Relaxed structures from a DFT study of the C54 TiSi2(001) / 3 atomic planes of Ta-terminated rock-salt TaN(111) / bcc Mo(110) junction

They can include metastable forms and reference structures, such as a clean host or a free molecule. Learned potentials proposed many of the starting structures, and made any amorphous part.

One of the parted halves (N14Si60Ta28Ti30), relaxed in r2SCAN with the first 36 atoms held:
132
Lattice="8.2056 0 0 0.3032 13.9836 0 0 0 38" pbc="T T F"
Si 3.461 1.137 6.501
Si 0.692 1.194 6.501
Ti 6.18 1.165 6.5
Ti 2.127 3.496 6.5
Si 4.846 3.524 6.501
Si 7.614 3.467 6.501
Si 3.562 5.798 6.501
Ti 6.281 5.827 6.5
Si 0.793 5.855 6.501
Si 7.715 8.129 6.501
Ti 2.228 8.157 6.5
Si 4.947 8.186 6.501
Si 0.894 10.516 6.501
Si 3.663 10.459 6.501
Ti 6.382 10.488 6.5
Ti 2.329 12.818 6.5
Si 5.048 12.847 6.501
Si 7.817 12.79 6.501
Ti 0 0 8.638
Si 2.718 0.029 8.636
Si 1.435 2.302 8.636
Ti 4.153 2.331 8.638
Si 6.872 2.359 8.636
Si 5.588 4.633 8.636
Ti 0.101 4.661 8.638
Si 2.819 4.69 8.636
Si 1.536 6.963 8.636
Ti 4.254 6.992 8.638
Si 6.973 7.02 8.636
Ti 0.202 9.322 8.638
Si 5.689 9.294 8.636
Si 2.921 9.351 8.636
Si 1.637 11.625 8.636
Ti 4.355 11.653 8.638
Si 7.074 11.681 8.636
Si 5.79 13.955 8.636
Si 6.829 0.076 10.767
Ti 0.056 2.329 10.78
Si 5.545 2.309 10.809
Si 2.762 2.359 10.81
Si 1.482 4.62 10.766
Ti 4.201 4.676 10.79
Si 6.887 4.66 10.778
Si 5.648 6.951 10.82
Ti 8.355 6.988 10.758
Si 2.877 7.068 10.766
Si 1.594 9.301 10.809
Ti 4.31 9.321 10.781
Si 7.016 9.351 10.81
Si 5.736 11.612 10.767
Si 2.936 11.652 10.778
Ti 8.455 11.668 10.79
Si 1.696 13.943 10.819
Ti 4.403 13.98 10.758
Ti 2.224 5.84 12.835
Si 7.587 5.786 12.831
Si 3.636 12.778 12.831
Ti 6.478 12.831 12.835
Si 4.752 1.178 12.878
Si 0.774 3.53 12.915
Si 3.545 3.455 12.934
Si 0.8 8.171 12.878
Si 7.799 10.446 12.934
Si 5.028 10.523 12.915
Si 7.588 1.145 12.959
Ti 2.059 1.164 12.995
Ti 6.244 3.483 13.023
Si 4.86 5.871 12.989
Si 3.636 8.136 12.958
Ti 6.314 8.155 12.995
Ti 2.293 10.475 13.023
Si 0.909 12.863 12.989
Si 0.775 5.828 14.731
Si 5.029 12.82 14.731
Ti 6.039 1.25 15.016
Ti 2.217 3.552 15.039
Ti 2.087 8.242 15.015
Ti 6.471 10.544 15.039
Ti 6.289 5.675 15.087
Ti 2.337 12.667 15.086
Si 3.321 0.932 15.223
Si 4.83 3.546 15.225
Si 3.35 5.975 15.151
Si 7.576 7.925 15.223
Si 0.878 10.539 15.226
Si 7.607 12.967 15.15
Si 0.77 1.182 15.314
Si 7.866 3.548 15.27
Si 5.025 8.175 15.315
Si 3.914 10.54 15.271
Ta 0.795 5.842 17.195
Ta 5.048 12.834 17.195
Ta 4.292 1.889 17.33
Ta 0.34 8.881 17.331
Ta 7.183 0.719 17.368
Ta 3.734 4.782 17.357
Ta 3.232 7.712 17.366
Ta 7.987 11.776 17.359
Ta 1.248 2.858 17.476
Ta 6.601 3.863 17.468
Ta 6.163 6.908 17.528
Ta 5.502 9.851 17.477
Ta 2.648 10.854 17.467
Ta 2.212 13.9 17.528
N 5.402 0.454 18.6
N 1.939 4.565 18.621
N 1.451 7.446 18.6
N 6.194 11.556 18.623
N 2.543 1.578 18.662
N 7.728 2.437 18.664
N 4.862 3.485 18.721
N 7.354 5.53 18.654
N 4.351 6.472 18.672
N 6.796 8.57 18.663
N 3.776 9.427 18.663
N 0.909 10.478 18.723
N 3.402 12.523 18.655
N 0.4 13.464 18.674
Ta 5.521 5.18 19.836
Ta 1.571 12.172 19.837
Ta 3.69 0.17 19.892
Ta 0.743 1.194 19.904
Ta 6.056 2.138 19.868
Ta 3.106 3.18 19.864
Ta 0.235 4.198 19.901
Ta 2.582 6.157 19.91
Ta 7.946 7.162 19.891
Ta 4.997 8.185 19.904
Ta 2.104 9.13 19.867
Ta 7.359 10.172 19.865
Ta 4.488 11.191 19.902
Ta 6.834 13.15 19.911

One of the parted halves (Mo80), relaxed in r2SCAN with the first 32 atoms held:
80
Lattice="8.2056 0 0 0.3032 13.9836 0 0 0 38" pbc="T T F"
Mo 4.534 0.81 28.911
Mo 1.476 1.684 28.911
Mo 6.623 2.558 28.911
Mo 3.565 3.432 28.911
Mo 0.507 4.306 28.911
Mo 5.654 5.18 28.911
Mo 2.596 6.054 28.911
Mo 7.744 6.928 28.911
Mo 4.686 7.802 28.911
Mo 1.627 8.676 28.911
Mo 6.775 9.55 28.911
Mo 3.717 10.424 28.911
Mo 0.659 11.298 28.911
Mo 5.806 12.172 28.911
Mo 2.748 13.046 28.911
Mo 7.895 13.92 28.911
Mo 6.063 0.373 31.117
Mo 3.005 1.247 31.117
Mo 8.152 2.121 31.117
Mo 5.094 2.995 31.117
Mo 2.036 3.869 31.117
Mo 7.184 4.743 31.117
Mo 4.125 5.617 31.117
Mo 1.067 6.491 31.117
Mo 6.215 7.365 31.117
Mo 3.157 8.239 31.117
Mo 8.304 9.113 31.117
Mo 5.246 9.987 31.117
Mo 2.188 10.861 31.117
Mo 7.335 11.735 31.117
Mo 4.277 12.609 31.117
Mo 1.219 13.483 31.117
Mo 6.063 0.373 22.385
Mo 3.005 1.249 22.385
Mo 8.153 2.124 22.385
Mo 5.095 2.996 22.385
Mo 2.037 3.87 22.384
Mo 7.185 4.746 22.384
Mo 4.126 5.62 22.385
Mo 1.068 6.492 22.385
Mo 6.215 7.365 22.384
Mo 3.156 8.241 22.384
Mo 8.303 9.115 22.385
Mo 5.245 9.988 22.385
Mo 2.187 10.86 22.385
Mo 7.335 11.737 22.384
Mo 4.276 12.611 22.385
Mo 1.219 13.483 22.385
Mo 4.534 0.811 24.475
Mo 1.476 1.685 24.475
Mo 6.624 2.559 24.475
Mo 3.565 3.433 24.475
Mo 0.507 4.307 24.475
Mo 5.655 5.181 24.475
Mo 2.596 6.055 24.475
Mo 7.744 6.928 24.475
Mo 4.686 7.803 24.475
Mo 1.627 8.677 24.475
Mo 6.775 9.551 24.474
Mo 3.717 10.425 24.475
Mo 0.659 11.299 24.475
Mo 5.806 12.173 24.475
Mo 2.748 13.047 24.475
Mo 7.895 13.92 24.475
Mo 6.063 0.374 26.701
Mo 3.005 1.248 26.701
Mo 8.152 2.122 26.701
Mo 5.094 2.996 26.701
Mo 2.036 3.87 26.701
Mo 7.183 4.744 26.7
Mo 4.125 5.618 26.701
Mo 1.067 6.492 26.701
Mo 6.215 7.366 26.7
Mo 3.156 8.24 26.7
Mo 8.304 9.113 26.701
Mo 5.245 9.987 26.701
Mo 2.187 10.862 26.701
Mo 7.335 11.735 26.701
Mo 4.277 12.609 26.701
Mo 1.219 13.483 26.701
